Relaxed structures: P3112 V6C5(0001) on Im-3m W(111)

3 cells of V6C5(0001) on 4 of W(111), with [10-10] along [10-1]; the film is strained by +1.7% and +1.7% in the plane and −0.8% along its normal. The learned potential PET-MAD placed the film on the substrate, for up to three pairs of terminations. DFT then relaxed up to 6 Å on each side of the interface, with the rest of the substrate held and the rest of the film rigid, and the same atoms of each slab alone.

The interface (45 C, 54 V and 52 W atoms), relaxed in r2SCAN+rVV10:
151
Lattice="8.9346 0 0 -4.4673 7.7376 0 0 0 38.4" pbc="T T F"
W -2.229 3.865 6.519
W 2.238 3.865 6.519
W -4.463 7.734 6.519
W 0.005 7.734 6.519
W 2.24 1.286 7.25
W 6.708 1.286 7.25
W 0.007 5.154 7.25
W 4.474 5.154 7.25
W 0.004 2.573 8.037
W 4.471 2.573 8.037
W -2.229 6.442 8.037
W 2.238 6.442 8.037
W -2.23 3.867 9.007
W 2.238 3.867 9.007
W -4.463 7.735 9.007
W 0.004 7.735 9.007
W 2.237 1.288 9.923
W 6.704 1.288 9.923
W 0.003 5.157 9.923
W 4.47 5.157 9.923
W 0.002 2.579 10.833
W 4.469 2.579 10.833
W -2.232 6.447 10.833
W 2.235 6.447 10.833
W 0 0 11.756
W 4.467 0 11.756
W -2.234 3.869 11.756
W 2.234 3.869 11.756
W 2.229 1.3 12.684
W 6.698 1.286 12.692
W 0.007 5.145 12.686
W 4.461 5.153 12.674
W -2.237 6.443 13.509
W -0.011 2.566 13.586
W 4.475 2.572 13.591
W 2.236 6.453 13.594
W -0.017 7.725 14.447
W 8.916 0.025 14.476
W 6.714 3.835 14.476
W 2.236 3.865 14.477
W 4.471 5.154 15.347
W 2.252 1.302 15.395
W 0.028 5.147 15.396
W 6.692 1.274 15.512
W -2.299 6.408 16.158
W 4.509 2.49 16.394
W 0.043 2.597 16.436
W 2.183 6.509 16.393
W 2.488 4 17.046
W 6.646 3.951 17.094
W -0.275 7.559 17.095
W 4.52 7.636 17.102
C 5.845 0.795 17.643
C 5.335 5.647 17.744
C 1.012 3.156 18.134
V 0.904 1.466 19.143
V -0.495 3.923 19.147
V 4.017 1.422 19.155
V 6.908 1.391 19.174
V 5.3 4.046 19.177
V 3.93 6.43 19.179
V -2.108 6.508 19.17
V 1.011 6.617 19.151
V 2.323 3.905 19.5
C -0.55 7.406 20.22
C 2.448 2.195 20.33
C 5.448 2.244 20.271
C -0.554 2.256 20.284
C -2.068 4.861 20.271
C 0.902 4.871 20.336
C -3.514 7.366 20.278
C 2.446 7.45 20.27
C 3.864 4.801 20.385
V 8.518 0.447 21.403
V 5.286 0.46 21.422
V 2.433 0.62 21.391
V 6.883 3.262 21.378
V -0.468 5.65 21.414
V 2.4 5.863 21.441
V 0.775 3.017 21.502
V 4.063 3.001 21.468
V 5.286 5.622 21.459
C 0.935 1.362 22.655
C 3.917 1.362 22.658
C -0.569 3.971 22.655
C 5.405 3.958 22.662
C 3.916 6.55 22.661
C 0.915 6.552 22.661
V 2.422 2.076 23.848
V -2.045 4.656 23.848
V 2.422 7.235 23.848
V -0.425 2.334 23.863
V 4.042 4.913 23.863
V -0.425 7.493 23.863
V 5.269 2.322 23.955
V 0.801 4.902 23.955
V -3.666 7.481 23.955
C 2.388 0.509 25.023
C 8.361 0.528 25.024
C 5.399 0.553 25.021
C 0.931 3.133 25.021
C 3.894 3.107 25.024
C 6.855 3.088 25.023
C -0.574 5.686 25.024
C 2.388 5.668 25.023
C 5.399 5.712 25.021
V 6.991 1.326 26.089
V 2.523 3.905 26.089
V -1.944 6.484 26.089
V 3.734 1.304 26.198
V 0.907 1.562 26.18
V -0.733 3.883 26.198
V 5.374 4.141 26.18
V 3.734 6.463 26.198
V 0.907 6.72 26.18
C -0.591 2.257 27.387
C 2.385 2.258 27.385
C -2.083 4.837 27.385
C 3.877 4.836 27.387
C -0.591 7.416 27.387
C 2.385 7.416 27.385
V 8.231 0.604 28.528
V 3.764 3.183 28.528
V -0.703 5.762 28.528
V 5.385 0.406 28.619
V 2.51 0.588 28.626
V 0.918 2.985 28.619
V 6.977 3.167 28.626
V 5.385 5.564 28.619
V 2.51 5.746 28.626
C 0.927 1.387 29.754
C 3.899 1.378 29.756
C 6.859 1.396 29.771
C -0.568 3.958 29.756
C 2.392 3.976 29.771
C 5.394 3.966 29.754
C 0.927 6.545 29.754
C 3.899 6.537 29.756
C -2.075 6.555 29.771
V 5.269 2.311 30.736
V 0.802 4.89 30.736
V -3.666 7.469 30.736
V -0.56 2.079 30.846
V 2.552 2.324 30.845
V 3.908 4.658 30.846
V -1.916 4.903 30.845
V -0.56 7.237 30.846
V 2.552 7.482 30.845
C 8.4 0.511 31.939
C 3.933 3.09 31.939
C -0.535 5.669 31.939

The strained slab of P3112 V6C5(0001) alone (45 C and 54 V atoms), relaxed in r2SCAN+rVV10:
99
Lattice="8.9346 0 0 -4.4673 7.7376 0 0 0 26.88" pbc="T T F"
C 5.379 0.521 6.524
C 0.911 3.1 6.524
C 5.379 5.68 6.524
V 4.023 1.325 7.582
V 0.909 1.524 7.581
V -0.444 3.904 7.582
V 5.376 4.103 7.581
V 4.023 6.484 7.582
V 0.909 6.682 7.581
V 6.763 1.313 7.694
V 2.296 3.892 7.694
V -2.171 6.471 7.694
C -0.585 2.239 8.684
C 2.392 2.245 8.69
C 5.386 2.229 8.697
C -2.076 4.824 8.69
C 0.918 4.808 8.697
C 3.882 4.818 8.684
C -3.549 7.388 8.697
C -0.585 7.397 8.684
C 2.392 7.403 8.69
V 2.387 0.648 9.836
V 6.854 3.227 9.836
V 2.387 5.806 9.836
V 5.244 0.447 9.906
V 8.466 0.449 9.858
V 0.776 3.026 9.906
V 3.999 3.028 9.858
V -0.468 5.607 9.858
V 5.244 5.606 9.906
C 0.897 1.365 11.08
C 3.88 1.368 11.078
C -0.588 3.947 11.078
C 5.365 3.944 11.08
C 0.897 6.523 11.08
C 3.88 6.526 11.078
V 2.393 2.062 12.266
V -0.454 2.32 12.281
V -2.074 4.642 12.266
V 4.013 4.899 12.281
V 2.393 7.221 12.266
V -0.454 7.479 12.281
V 5.239 2.308 12.373
V 0.772 4.888 12.373
V -3.695 7.467 12.373
C 2.358 0.495 13.441
C 5.369 0.539 13.439
C 8.332 0.514 13.442
C 0.902 3.119 13.439
C 3.864 3.093 13.442
C 6.826 3.074 13.441
C -0.603 5.673 13.442
C 2.358 5.654 13.441
C 5.369 5.698 13.439
V 6.961 1.312 14.507
V 2.494 3.891 14.507
V -1.973 6.47 14.507
V 3.705 1.29 14.617
V 0.878 1.548 14.598
V -0.763 3.869 14.617
V 5.345 4.127 14.598
V 3.705 6.449 14.617
V 0.878 6.706 14.598
C -0.62 2.243 15.805
C 2.355 2.244 15.803
C -2.112 4.823 15.803
C 3.847 4.822 15.805
C -0.62 7.402 15.805
C 2.355 7.402 15.803
V 8.202 0.59 16.946
V 3.735 3.169 16.946
V -0.733 5.748 16.946
V 5.356 0.392 17.037
V 2.481 0.574 17.044
V 0.888 2.971 17.037
V 6.948 3.153 17.044
V 5.356 5.55 17.037
V 2.481 5.732 17.044
C 0.898 1.373 18.172
C 3.87 1.364 18.174
C 6.83 1.382 18.19
C -0.597 3.944 18.174
C 2.363 3.962 18.19
C 5.365 3.952 18.172
C -2.105 6.541 18.19
C 0.898 6.531 18.172
C 3.87 6.523 18.174
V 5.239 2.297 19.154
V 0.772 4.876 19.154
V -3.695 7.455 19.154
V -0.589 2.065 19.264
V 2.522 2.31 19.264
V 3.878 4.644 19.264
V -1.945 4.889 19.264
V -0.589 7.223 19.264
V 2.522 7.468 19.264
C 8.371 0.497 20.357
C 3.903 3.076 20.357
C -0.564 5.655 20.357
